Relaxed structures from a DFT study of interstitial H in amorphous In-Ga oxide (In:Ga = 3:1)

They can include metastable forms and reference structures, such as a clean host or a free molecule. Learned potentials proposed many of the starting structures, and made any amorphous part.

A periodic cell (Ga18HIn54O108, charge -1), relaxed in r2SCAN:
181
Lattice="13.2593 0 0 0 13.2593 0 0 0 13.2593" pbc="T T T"
O 1.578 7.62 0.078
In 4.871 10.438 0.079
O 9.755 12.431 0.147
Ga 5.339 4.515 0.329
In 4.307 1.279 0.4
O 2.086 2.266 0.36
O 0.196 0.018 0.533
In 3.472 7.001 0.488
In 8.441 10.637 0.521
O 0.289 4.71 0.742
O 11.486 6.811 0.835
Ga 2.016 4.025 0.85
O 7.216 4.131 0.919
O 5.361 6.258 0.875
In 11.561 11.446 0.874
Ga 1.498 11.956 1.03
O 10.147 4.487 1.202
O 8.758 6.74 1.215
In 6.834 7.594 1.243
O 10.252 9.752 1.19
O 3.103 13.096 1.3
O 4.788 3.098 1.446
O 0.129 10.611 1.449
O 11.658 2.072 1.517
O 5.956 0.546 1.561
O 8.647 1.186 1.856
In 6.884 2.352 2.134
Ga 8.445 5.035 2.089
O 4.641 10.592 2.085
In 12.105 5.167 2.278
In 10.405 8.015 2.312
O 7.778 11.316 2.37
In 12.879 0.682 2.463
O 2.596 4.627 2.51
O 3.241 7.454 2.583
O 11.209 12.53 2.787
In 10.183 2.517 2.87
In 5.838 12.124 2.868
O 1.216 12.45 2.936
O 6.278 8.456 2.982
Ga 2.77 0.228 3.069
O 0.282 6.449 3.217
In 8.944 12.795 3.168
O 8.431 3.561 3.256
Ga 2.077 6.22 3.321
In 4.217 9.055 3.516
O 2.473 1.942 3.622
In 4.016 3.373 3.552
O 10.765 6.332 3.593
In 0.172 10.481 3.562
O 11.729 3.721 3.723
O 7.711 5.956 3.747
O 11.75 9.036 3.709
O 6.025 2.491 4.012
O 4.262 13.031 4.03
O 8.897 8.323 4.239
O 2.015 9.635 4.222
O 5.108 5.003 4.292
O 9.877 1.091 4.422
O 12.614 1.15 4.472
Ga 7.049 7.665 4.472
O 7.015 12.926 4.458
In 6.952 4.211 4.936
In 12.437 6.987 4.909
In 10.233 9.801 4.902
Ga 11.326 12.997 4.869
O 4.754 10.406 5.041
O 9.595 11.767 4.972
Ga 12.603 2.967 5.143
O 2.485 6.039 5.126
In 9.35 6.211 5.231
O 5.222 7.776 5.221
O 12.518 11.536 5.156
Ga 4.314 6.184 5.425
O 1.884 13.248 5.546
In 5.812 1.162 5.624
Ga 2.349 1.76 5.62
In 3.448 11.869 5.619
O 4.032 2.549 5.76
O 1.066 3.038 5.785
O 8.773 4.12 6.006
O 12.861 5.188 6.022
Ga 1.68 9.123 5.966
O 13.233 8.507 6.068
In 9.44 2.051 6.198
In 7.782 11.972 6.183
O 7.541 6.817 6.275
O 10.863 6.942 6.445
O 11.368 2.91 6.529
O 11.282 0.075 6.783
O 7.686 0.796 6.772
In 1.529 4.855 6.768
In 5.183 9.368 6.818
O 7.233 10.034 6.768
O 1.898 10.878 6.782
In 0.369 12.509 6.774
O 4.987 12.835 6.775
O 6.371 3.221 6.893
O 10.329 9.827 6.938
O 3.098 8.537 6.997
O 4.356 5.543 7.125
H 2.731 1.394 7.356
In 11.443 4.983 7.554
In 4.455 3.522 7.712
In 11.817 8.555 7.793
Ga 7.101 6.939 8.07
In 10.851 11.673 8.056
O 1.53 6.345 8.168
O 8.737 11.918 8.214
O 9.531 2.027 8.33
O 2.447 3.748 8.336
In 7.934 3.747 8.255
O 12.879 11.326 8.319
In 11.686 1.654 8.358
In 3.481 6.958 8.423
O 5.531 7.932 8.37
In 8.574 9.727 8.414
O 0.318 0.729 8.454
O 9.598 4.925 8.537
O 4.41 10.573 8.49
Ga 4.612 12.433 8.517
In 2.14 9.999 8.698
O 0.35 8.869 8.786
O 12.307 3.589 8.938
In 8.077 0.653 8.96
O 6.798 5.381 9.029
In 2.138 1.66 9.098
O 11.721 6.681 9.067
O 8.483 7.709 9.123
O 3.026 12.929 9.234
O 10.617 9.77 9.392
O 5.98 13.251 9.542
O 4.333 2.671 9.716
In 0.453 7.085 9.749
O 11.187 13.088 9.761
O 7.226 2.488 9.866
O 2.951 8.464 9.991
O 7.031 9.935 9.991
O 4.085 5.828 10.093
In 9.897 6.175 10.098
In 13.174 12.242 10.193
In 4.988 9.016 10.315
O 1.549 10.794 10.548
Ga 5.848 5.778 10.579
Ga 5.527 1.617 10.665
O 1.598 2.772 10.847
In 13.004 3.888 10.801
In 2.951 4.302 10.766
In 6.695 11.747 10.929
O 8.311 13.101 10.919
O 0.994 5.557 11.092
O 6.241 7.457 11.139
O 1.208 0.178 11.268
In 8.018 8.519 11.318
In 11.22 9.276 11.345
O 4.743 10.961 11.283
In 10.128 12.206 11.335
In 2.972 12.277 11.279
O 13.018 8.215 11.531
O 4.194 0.66 11.714
O 8.79 5.273 11.732
O 9.939 7.573 11.733
O 9.242 10.251 11.74
O 5.841 4.411 11.791
O 12.496 2.217 11.949
In 7.753 3.45 11.854
O 11.962 11.227 11.893
O 11.48 5.019 11.957
In 1.881 9.208 11.996
O 6.418 1.802 12.367
O 9.242 2.137 12.414
Ga 0.81 1.427 12.546
O 4.017 8.675 12.581
In 13.189 6.472 12.827
O 3.304 4.865 12.964
Ga 10.047 6.001 13.031
O 6.804 11.881 12.996
In 10.967 3.01 13.055
O 2.526 11.01 13.051
In 7.972 0.51 13.153
O 7.018 9.151 13.192

A periodic cell (Ga18HIn54O108, charge -1), relaxed in HSE06:
181
Lattice="13.2593 0 0 0 13.2593 0 0 0 13.2593" pbc="T T T"
O 1.575 7.61 0.043
In 4.796 10.424 0.091
O 9.786 12.421 0.124
O 2.099 2.286 0.327
Ga 5.36 4.531 0.33
In 4.282 1.288 0.412
O 0.202 0.032 0.54
In 3.458 6.996 0.503
In 8.429 10.656 0.525
O 0.311 4.737 0.786
O 11.485 6.82 0.835
Ga 2.03 4.033 0.857
O 7.214 4.129 0.932
O 5.361 6.278 0.859
In 11.531 11.401 0.879
Ga 1.482 11.962 1.03
O 10.156 4.501 1.21
O 8.749 6.737 1.212
In 6.838 7.602 1.238
O 10.213 9.751 1.222
O 3.083 13.099 1.295
O 4.788 3.113 1.429
O 11.627 2.058 1.53
O 0.106 10.632 1.464
O 5.896 0.575 1.589
O 8.628 1.168 1.85
In 6.883 2.345 2.119
Ga 8.452 5.03 2.081
O 4.669 10.583 2.091
In 12.105 5.18 2.29
In 10.411 8.009 2.312
O 7.771 11.34 2.367
In 12.837 0.648 2.451
O 2.618 4.627 2.518
O 3.225 7.456 2.589
In 5.838 12.146 2.85
O 11.186 12.515 2.784
In 10.181 2.516 2.888
O 1.204 12.458 2.933
O 6.265 8.422 2.983
Ga 2.764 0.216 3.066
O 8.435 3.549 3.239
In 8.94 12.797 3.173
Ga 2.082 6.206 3.34
O 0.285 6.427 3.26
In 4.043 3.372 3.542
In 4.222 9.044 3.515
O 2.518 1.938 3.615
O 10.772 6.347 3.6
In 0.157 10.481 3.567
O 11.731 3.723 3.721
O 11.726 9.056 3.713
O 7.722 5.938 3.754
O 6.04 2.484 4.007
O 4.245 12.99 4.022
O 8.881 8.316 4.248
O 1.975 9.616 4.217
O 5.117 4.984 4.321
O 9.865 1.088 4.432
O 12.592 1.142 4.446
Ga 7.041 7.641 4.471
O 7.002 12.911 4.467
In 6.964 4.194 4.928
In 12.432 6.973 4.93
In 10.204 9.785 4.907
Ga 11.322 12.985 4.875
O 9.592 11.755 4.965
Ga 12.601 2.94 5.129
O 2.502 6.019 5.14
O 4.687 10.376 5.061
In 9.344 6.216 5.228
O 5.219 7.769 5.224
O 12.539 11.552 5.153
Ga 4.327 6.172 5.447
O 1.888 0.004 5.564
In 5.811 1.148 5.614
Ga 2.358 1.774 5.595
In 3.442 11.883 5.634
O 4.052 2.527 5.761
O 1.068 3.047 5.75
O 8.777 4.113 5.987
Ga 1.672 9.13 5.964
O 12.858 5.204 6.071
O 13.231 8.49 6.076
In 9.436 2.063 6.197
In 7.8 11.985 6.183
O 7.541 6.818 6.272
O 10.851 6.932 6.438
O 11.374 2.898 6.52
O 11.301 0.051 6.785
O 7.676 0.802 6.769
In 1.525 4.858 6.766
In 5.17 9.373 6.816
O 7.217 10.069 6.786
O 1.9 10.88 6.791
In 0.373 12.513 6.779
O 4.971 12.842 6.78
O 6.377 3.247 6.898
O 10.342 9.826 6.935
O 3.074 8.54 7.018
O 4.372 5.553 7.15
H 2.793 1.378 7.36
In 11.429 4.962 7.565
In 4.459 3.521 7.703
In 11.808 8.539 7.779
Ga 7.09 6.953 8.058
In 10.877 11.662 8.062
O 1.537 6.316 8.205
O 8.768 11.93 8.19
In 11.686 1.641 8.343
O 9.54 2.009 8.31
O 2.458 3.734 8.283
In 7.918 3.757 8.256
O 12.904 11.339 8.337
O 0.32 0.754 8.413
In 3.472 6.958 8.437
O 5.527 7.948 8.352
In 8.569 9.758 8.412
O 9.58 4.925 8.52
O 4.421 10.582 8.501
Ga 4.616 12.443 8.523
In 2.113 9.974 8.695
O 0.33 8.843 8.789
In 8.086 0.655 8.951
O 12.257 3.573 8.963
O 6.819 5.413 9.047
In 2.133 1.667 9.054
O 11.684 6.678 9.06
O 8.466 7.743 9.101
O 3.049 12.954 9.26
O 10.609 9.779 9.385
O 5.988 13.257 9.553
O 4.357 2.705 9.724
In 0.41 7.055 9.742
O 11.213 13.059 9.774
O 7.25 2.494 9.852
O 2.985 8.485 9.988
O 7.048 9.983 10.003
O 4.077 5.819 10.096
In 9.83 6.211 10.053
In 13.175 12.207 10.224
In 5.009 9.073 10.256
O 1.57 10.782 10.547
Ga 5.838 5.808 10.579
Ga 5.528 1.626 10.669
O 1.603 2.772 10.792
In 13.001 3.87 10.799
In 2.948 4.297 10.77
O 8.346 13.092 10.889
In 6.694 11.782 10.959
O 0.973 5.538 11.084
O 6.231 7.504 11.099
O 1.197 0.156 11.282
In 8.005 8.552 11.329
In 11.22 9.248 11.318
O 4.756 10.968 11.319
In 10.137 12.165 11.321
In 2.976 12.29 11.279
O 12.999 8.18 11.515
O 4.211 0.661 11.735
O 8.831 5.252 11.708
O 9.917 7.567 11.706
In 7.765 3.454 11.829
O 5.88 4.452 11.8
O 9.26 10.233 11.757
O 11.961 11.183 11.89
O 12.521 2.238 11.983
O 11.517 4.996 12.015
In 1.905 9.192 11.979
O 6.457 1.806 12.346
O 9.261 2.17 12.418
Ga 0.813 1.415 12.555
O 3.992 8.668 12.613
In 13.188 6.454 12.826
O 3.301 4.877 12.961
Ga 10.064 5.993 13.017
O 2.512 11.011 13.049
O 6.863 11.94 12.998
In 8.036 0.533 13.117
In 10.983 3.022 13.074
O 7.026 9.16 13.202

A periodic cell (Ga18HIn54O108, charge -1), relaxed in r2SCAN:
181
Lattice="13.2593 0 0 0 13.2593 0 0 0 13.2593" pbc="T T T"
O 9.812 12.367 0.049
In 4.936 10.374 0.081
O 1.583 7.695 0.206
In 4.287 1.281 0.346
O 2.1 2.308 0.257
Ga 5.36 4.516 0.315
O 0.19 13.214 0.529
In 3.471 7.028 0.559
In 8.434 10.607 0.553
In 11.561 11.383 0.815
Ga 1.983 4.026 0.905
O 7.225 4.105 0.867
O 0.285 4.743 0.853
O 5.362 6.241 0.894
O 11.455 6.811 0.858
Ga 1.493 11.889 1.058
O 8.734 6.715 1.183
O 3.057 13.086 1.232
O 10.134 4.442 1.274
In 6.824 7.583 1.286
O 4.769 3.102 1.386
O 10.217 9.811 1.373
O 0.107 10.599 1.523
O 5.848 0.551 1.579
O 11.717 2.076 1.586
O 8.652 1.124 1.812
In 6.887 2.305 2.053
Ga 8.432 5.011 2.065
O 4.601 10.588 2.068
In 12.062 5.155 2.328
In 10.393 8.007 2.317
O 7.765 11.286 2.389
In 12.883 0.616 2.489
O 2.603 4.637 2.545
O 3.247 7.44 2.631
In 5.837 12.105 2.809
O 11.22 12.504 2.811
In 10.152 2.518 2.851
Ga 2.811 0.222 3.011
O 6.23 8.435 3.02
O 1.242 12.449 2.985
O 8.38 3.518 3.214
O 0.237 6.476 3.238
In 8.967 12.756 3.16
Ga 2.032 6.228 3.337
In 4.036 3.344 3.499
In 4.188 9.069 3.527
O 2.506 1.914 3.568
O 10.734 6.343 3.584
In 0.122 10.412 3.632
O 7.666 5.919 3.717
O 11.607 3.749 3.829
O 11.662 9.041 3.797
O 6.023 2.493 3.927
O 4.257 12.966 4.003
O 2.045 9.652 4.207
O 8.816 8.273 4.266
O 9.907 1.082 4.405
O 5.052 4.952 4.373
O 7.02 12.91 4.397
O 12.656 1.106 4.516
Ga 6.992 7.603 4.496
In 6.968 4.178 4.902
In 12.407 7.047 4.932
Ga 11.318 12.971 4.864
In 10.081 9.733 4.988
O 9.582 11.746 5
Ga 12.612 2.903 5.089
O 2.42 6.212 5.144
O 4.724 10.365 5.091
In 9.324 6.181 5.205
O 12.561 11.58 5.21
O 1.11 3.312 5.312
O 5.211 7.71 5.275
In 5.843 1.125 5.51
Ga 4.245 6.16 5.454
Ga 2.301 1.946 5.646
In 3.485 11.913 5.639
O 4.114 2.363 5.719
O 2.036 0.164 5.924
O 8.859 4.069 5.927
O 0.011 8.68 5.918
Ga 1.784 9.092 5.949
In 9.511 2.026 6.202
O 12.992 5.431 6.203
In 7.681 11.989 6.164
O 7.514 6.733 6.278
O 10.827 6.923 6.406
O 11.546 2.937 6.649
O 7.676 0.882 6.688
O 7.258 9.99 6.743
O 5.135 12.766 6.749
O 11.174 0.16 6.772
O 6.396 3.339 6.846
In 1.624 4.837 6.756
In 5.225 9.304 6.831
O 1.96 10.856 6.777
In 0.432 12.419 6.807
O 3.147 8.456 7.011
O 10.331 9.853 7.032
O 3.962 5.358 7.109
In 11.354 5.002 7.374
O 2.328 2.845 7.541
In 4.46 3.374 7.628
In 12.161 9.025 7.719
In 10.704 11.794 8.015
Ga 7.15 6.926 8.087
O 8.574 12.011 8.116
In 7.947 3.772 8.218
O 9.511 2.078 8.319
O 12.726 11.133 8.255
In 11.69 1.519 8.425
O 9.528 5.077 8.387
O 5.528 7.858 8.384
O 0.37 0.543 8.459
In 3.423 6.932 8.5
O 0.765 8.586 8.524
In 8.524 9.779 8.457
O 4.479 10.559 8.478
Ga 4.687 12.415 8.486
O 1.68 5.778 8.636
In 2.334 9.98 8.699
In 8.031 0.694 8.921
O 6.78 5.365 9.008
O 8.466 7.759 9.145
O 3.069 12.903 9.143
In 2.16 1.554 9.253
O 12.062 5.341 9.349
H 12.034 2.891 9.449
O 11.445 7.899 9.361
O 4.259 2.516 9.528
O 5.989 13.248 9.548
O 10.231 10.437 9.62
In 0.207 6.962 9.676
O 11.229 13.101 9.748
O 7.183 2.506 9.825
In 10.068 6.252 9.968
O 3.06 8.47 10.039
O 4.136 5.784 10.101
O 7.024 9.922 10.077
In 13.161 12.195 10.174
In 5.062 8.957 10.39
O 1.549 10.818 10.45
O 1.535 3.061 10.531
Ga 5.51 1.646 10.617
Ga 5.893 5.721 10.584
In 12.875 3.969 10.758
In 2.727 4.639 10.947
O 8.358 13.056 10.863
In 6.68 11.77 10.952
In 11.258 9.166 11.117
O 1.25 0.282 11.174
O 6.285 7.384 11.204
In 10.092 11.952 11.196
O 0.881 5.647 11.277
O 4.734 10.971 11.307
In 2.971 12.26 11.267
In 8.056 8.434 11.366
O 13.144 8.251 11.509
O 4.141 0.71 11.645
O 8.821 5.244 11.621
O 9.997 7.488 11.726
In 7.777 3.445 11.836
O 5.815 4.34 11.778
O 12.002 11.128 11.824
O 9.27 10.041 11.938
O 12.585 2.273 11.998
In 1.866 9.168 11.966
O 11.479 4.926 12.142
O 6.46 1.742 12.315
O 9.295 2.161 12.4
Ga 0.776 1.358 12.614
O 4.022 8.652 12.584
In 8.117 0.493 13.04
O 3.249 4.936 13.027
Ga 10.048 5.962 12.978
In 13.202 6.553 12.953
O 2.444 10.991 12.993
O 6.852 11.907 13.008
In 11.021 2.999 13.101
O 6.925 9.161 13.244

A periodic cell (Ga18HIn54O108, charge -1), relaxed in HSE06:
181
Lattice="13.2593 0 0 0 13.2593 0 0 0 13.2593" pbc="T T T"
O 9.832 12.359 0.027
In 4.93 10.326 0.077
O 2.097 2.332 0.243
O 1.564 7.69 0.197
Ga 5.395 4.536 0.326
In 4.27 1.295 0.355
In 8.432 10.617 0.54
O 0.194 13.244 0.522
In 3.449 7.03 0.571
In 11.539 11.351 0.801
Ga 1.978 4.043 0.903
O 7.225 4.105 0.894
O 0.283 4.765 0.872
O 5.356 6.266 0.88
O 11.451 6.825 0.855
Ga 1.482 11.921 1.05
O 8.721 6.718 1.197
O 3.049 13.107 1.239
O 10.141 4.465 1.271
In 6.826 7.59 1.293
O 4.767 3.12 1.368
O 10.199 9.798 1.367
O 0.086 10.637 1.524
O 5.813 0.58 1.597
O 11.675 2.059 1.577
O 8.638 1.108 1.811
In 6.896 2.301 2.054
Ga 8.442 5.009 2.071
O 4.635 10.57 2.059
In 12.058 5.172 2.334
In 10.407 8.01 2.323
O 7.766 11.306 2.366
In 12.841 0.596 2.465
O 2.607 4.639 2.543
O 3.231 7.444 2.637
In 5.841 12.116 2.772
O 11.195 12.496 2.806
In 10.155 2.509 2.868
Ga 2.808 0.225 3.02
O 6.224 8.405 3.033
O 1.231 12.477 2.968
O 8.392 3.507 3.207
In 8.968 12.75 3.157
O 0.236 6.46 3.272
Ga 2.031 6.218 3.351
In 4.06 3.357 3.471
In 4.191 9.059 3.521
O 2.575 1.919 3.599
O 10.741 6.358 3.588
In 0.113 10.42 3.619
O 7.675 5.902 3.739
O 11.623 3.742 3.806
O 11.662 9.055 3.801
O 6.031 2.486 3.929
O 4.248 12.922 3.995
O 1.998 9.637 4.206
O 8.818 8.276 4.281
O 9.891 1.076 4.419
O 5.058 4.928 4.394
O 7.007 12.874 4.393
O 12.626 1.111 4.475
Ga 6.997 7.586 4.51
In 6.973 4.158 4.912
Ga 11.319 12.97 4.862
In 12.41 7.015 4.961
In 10.088 9.726 4.992
O 9.581 11.733 4.99
Ga 12.613 2.897 5.081
O 2.435 6.169 5.148
O 4.653 10.325 5.105
In 9.322 6.176 5.202
O 12.578 11.588 5.191
O 1.11 3.276 5.336
O 5.214 7.691 5.287
In 5.823 1.07 5.473
Ga 4.253 6.14 5.472
In 3.47 11.909 5.646
Ga 2.333 1.94 5.659
O 4.153 2.315 5.772
O 2.025 0.158 5.911
O 8.868 4.071 5.909
O 0.003 8.633 5.963
Ga 1.765 9.101 5.953
In 9.486 2.044 6.195
O 12.99 5.389 6.21
In 7.705 11.993 6.156
O 7.532 6.753 6.288
O 10.826 6.863 6.404
O 11.535 2.921 6.634
O 7.644 0.885 6.673
O 11.226 0.127 6.772
In 1.625 4.821 6.76
In 5.209 9.299 6.825
O 7.233 10.024 6.764
O 1.952 10.856 6.79
In 0.424 12.421 6.804
O 5.106 12.741 6.751
O 6.414 3.413 6.872
O 3.123 8.454 7.02
O 10.343 9.851 7.028
O 3.964 5.351 7.126
In 11.354 4.972 7.382
O 2.35 2.851 7.543
In 4.48 3.368 7.634
In 12.166 9.039 7.74
In 10.719 11.789 8.021
Ga 7.151 6.94 8.088
O 8.604 12.028 8.091
In 7.941 3.787 8.243
O 9.512 2.049 8.292
O 12.731 11.135 8.257
In 11.695 1.503 8.409
O 9.54 5.048 8.409
O 5.524 7.865 8.368
In 8.521 9.799 8.448
O 0.384 0.542 8.455
In 3.414 6.927 8.502
O 4.472 10.55 8.496
Ga 4.688 12.409 8.493
O 1.662 5.807 8.611
O 0.747 8.602 8.569
In 2.325 9.964 8.704
In 8.032 0.691 8.908
O 6.808 5.399 9.043
O 8.462 7.787 9.138
In 2.169 1.564 9.245
O 3.089 12.922 9.169
H 12.042 2.882 9.423
O 12.053 5.338 9.351
O 11.439 7.894 9.358
O 4.284 2.485 9.513
O 10.226 10.432 9.612
O 6.001 13.233 9.551
In 0.192 6.959 9.674
O 11.253 13.087 9.745
O 7.203 2.504 9.817
In 10.059 6.255 9.962
O 3.083 8.472 10.035
O 4.126 5.753 10.083
O 7.033 9.959 10.069
In 13.176 12.193 10.172
In 5.071 9.008 10.32
O 1.566 10.824 10.448
O 1.542 3.083 10.504
Ga 5.518 1.63 10.619
Ga 5.876 5.756 10.589
In 12.87 3.97 10.749
O 8.382 13.053 10.84
In 2.705 4.665 10.967
In 6.691 11.787 10.972
In 11.251 9.154 11.109
O 1.25 0.283 11.177
O 6.263 7.437 11.17
In 10.1 11.94 11.181
O 0.862 5.65 11.267
In 8.045 8.454 11.346
O 4.752 10.97 11.336
In 2.976 12.266 11.274
O 13.135 8.248 11.508
O 8.843 5.229 11.624
O 4.163 0.696 11.671
O 9.975 7.488 11.709
In 7.782 3.448 11.817
O 5.848 4.386 11.794
O 11.994 11.106 11.808
O 9.263 10.037 11.933
O 12.594 2.307 12.008
In 1.858 9.173 11.977
O 11.492 4.934 12.152
O 6.488 1.751 12.294
O 9.301 2.186 12.411
Ga 0.778 1.372 12.604
O 3.974 8.649 12.609
In 13.192 6.552 12.947
In 8.158 0.507 13.02
O 3.223 4.963 13.024
Ga 10.049 5.964 12.978
O 2.417 11.008 12.988
O 6.898 11.947 13.005
In 11.024 3.017 13.106
O 6.919 9.169 13.256

A periodic cell (Ga18HIn54O108, charge -1), relaxed in r2SCAN:
181
Lattice="13.2593 0 0 0 13.2593 0 0 0 13.2593" pbc="T T T"
In 4.912 10.391 0.028
O 1.578 7.723 0.13
O 9.733 12.397 0.128
In 4.444 1.293 0.328
O 1.987 2.32 0.382
Ga 5.611 4.478 0.437
In 3.533 7.022 0.353
In 8.48 10.6 0.461
O 0.277 13.168 0.508
O 0.169 4.728 0.709
O 11.417 6.773 0.734
O 10.409 9.597 0.712
Ga 1.914 4.097 0.792
O 5.41 6.233 0.82
In 11.639 11.405 0.869
Ga 1.612 11.913 1.11
O 7.286 4.04 1.201
O 10.179 4.43 1.212
O 4.726 3.131 1.345
O 8.784 6.676 1.33
In 6.879 7.538 1.346
O 3.228 13.146 1.262
O 11.929 2.107 1.437
O 6.096 0.59 1.542
O 0.224 10.624 1.572
O 8.705 1.068 1.897
O 4.787 10.593 2.02
In 10.457 8.051 2.195
Ga 8.55 4.986 2.276
In 12.05 5.122 2.271
O 3.318 7.63 2.345
In 13.001 0.57 2.446
In 7.049 2.279 2.388
O 2.555 4.786 2.417
O 7.936 11.235 2.355
O 11.25 12.574 2.647
In 10.334 2.207 2.666
In 5.99 12.084 2.795
Ga 2.943 0.307 3.027
O 1.396 12.529 2.968
O 0.271 6.466 3.078
Ga 2.088 6.48 3.093
O 6.288 8.337 3.086
In 3.993 3.482 3.342
In 9.081 12.699 3.264
O 8.783 3.453 3.371
O 11.478 9.375 3.446
O 10.874 6.425 3.531
In 4.32 9.103 3.459
O 2.673 1.965 3.719
In 0.184 10.387 3.686
O 11.664 3.668 3.788
O 7.622 5.774 3.838
O 4.386 12.967 3.991
O 5.941 2.6 4.062
O 2.392 10.003 4.147
O 8.831 8.212 4.325
O 12.793 1.082 4.434
O 4.801 5.07 4.35
O 7.128 12.897 4.397
O 10.05 1.12 4.461
Ga 7.051 7.526 4.587
O 2.419 7.016 4.847
In 12.6 7.046 4.862
Ga 12.791 2.821 4.994
Ga 11.37 13.068 4.993
In 10.219 9.635 5.054
O 4.923 10.322 5.052
O 12.607 11.648 5.13
O 9.66 11.717 5.062
In 6.637 4.353 5.172
In 9.878 3.451 5.285
In 9.556 6.34 5.332
O 0.219 8.854 5.255
O 1.218 3.342 5.395
Ga 4.025 6.313 5.427
O 5.305 7.633 5.41
In 3.381 11.718 5.442
In 5.746 0.905 5.526
Ga 1.984 8.896 5.642
Ga 2.453 1.931 5.763
O 2.061 0.152 5.889
O 4.266 2.289 6.062
O 11.02 7.689 6.132
O 8.073 3.178 6.176
In 7.818 11.936 6.236
O 11.607 2.927 6.449
O 12.972 5.616 6.389
O 7.659 6.708 6.37
O 1.928 10.771 6.702
O 4.883 12.562 6.711
In 0.474 12.411 6.826
O 11.526 0.016 6.866
O 3.402 5.353 6.891
In 5.238 9.315 6.856
O 7.267 10.005 6.852
O 7.309 0.576 6.957
O 3.102 8.438 7.042
In 1.35 4.597 7.121
O 10.27 9.989 7.077
O 6.042 4.477 7.208
H 9.428 1.579 7.291
In 11.413 4.944 7.592
O 2.281 2.791 7.685
In 4.334 3.524 7.799
In 11.655 8.615 7.955
Ga 7.092 6.819 8.119
In 10.897 11.709 8.135
O 9.607 1.763 8.229
In 7.801 3.712 8.174
In 11.805 1.621 8.258
O 0.423 8.449 8.3
O 8.782 11.903 8.337
In 3.417 6.855 8.434
O 5.47 7.727 8.359
O 12.934 11.166 8.383
O 0.391 0.622 8.549
In 8.578 9.743 8.512
Ga 4.585 12.278 8.458
O 9.62 4.658 8.569
In 2.018 9.861 8.576
O 4.371 10.403 8.555
O 12.465 3.567 8.841
In 7.962 0.551 8.945
O 1.672 5.677 8.906
O 11.535 6.637 9.052
O 8.476 7.707 9.12
O 3.016 12.828 9.189
In 2.161 1.499 9.393
O 7.208 5.433 9.393
O 10.655 9.703 9.54
O 4.234 2.405 9.551
O 5.909 13.102 9.575
O 7.18 2.431 9.751
O 4.266 5.41 9.775
In 0.274 7.033 9.765
O 11.246 13.074 9.804
O 2.829 8.295 9.954
O 6.934 9.837 9.975
In 9.65 6.046 10.091
In 13.196 12.213 10.219
In 4.877 8.992 10.266
O 1.551 10.714 10.484
Ga 5.423 1.467 10.589
Ga 5.878 5.688 10.645
O 1.582 2.995 10.753
In 12.885 3.858 10.815
In 2.645 4.717 10.834
In 6.755 11.651 10.939
O 8.277 13.111 10.947
O 1.276 0.242 11.224
O 6.074 7.413 11.163
O 0.692 5.627 11.276
In 7.898 8.431 11.318
O 4.75 10.953 11.268
In 2.987 12.199 11.255
In 10.117 12.22 11.332
O 12.964 8.275 11.481
In 11.058 9.245 11.597
O 9.059 10.291 11.627
O 4.072 0.669 11.682
In 7.741 3.311 11.687
O 9.801 7.481 11.738
O 11.237 4.801 11.846
O 8.627 5.206 11.832
O 12.483 2.109 11.893
O 5.858 4.334 11.879
O 11.95 11.221 11.924
In 1.819 9.228 11.989
O 6.372 1.704 12.256
O 3.977 8.695 12.445
O 9.189 2.084 12.486
Ga 0.772 1.372 12.618
O 3.077 5.049 12.878
In 10.962 2.962 13.008
Ga 9.969 5.892 13.025
In 13.188 6.615 12.951
O 2.541 11.005 13.042
O 6.764 11.819 13.022
In 7.92 0.453 13.197
O 7.033 9.068 13.243
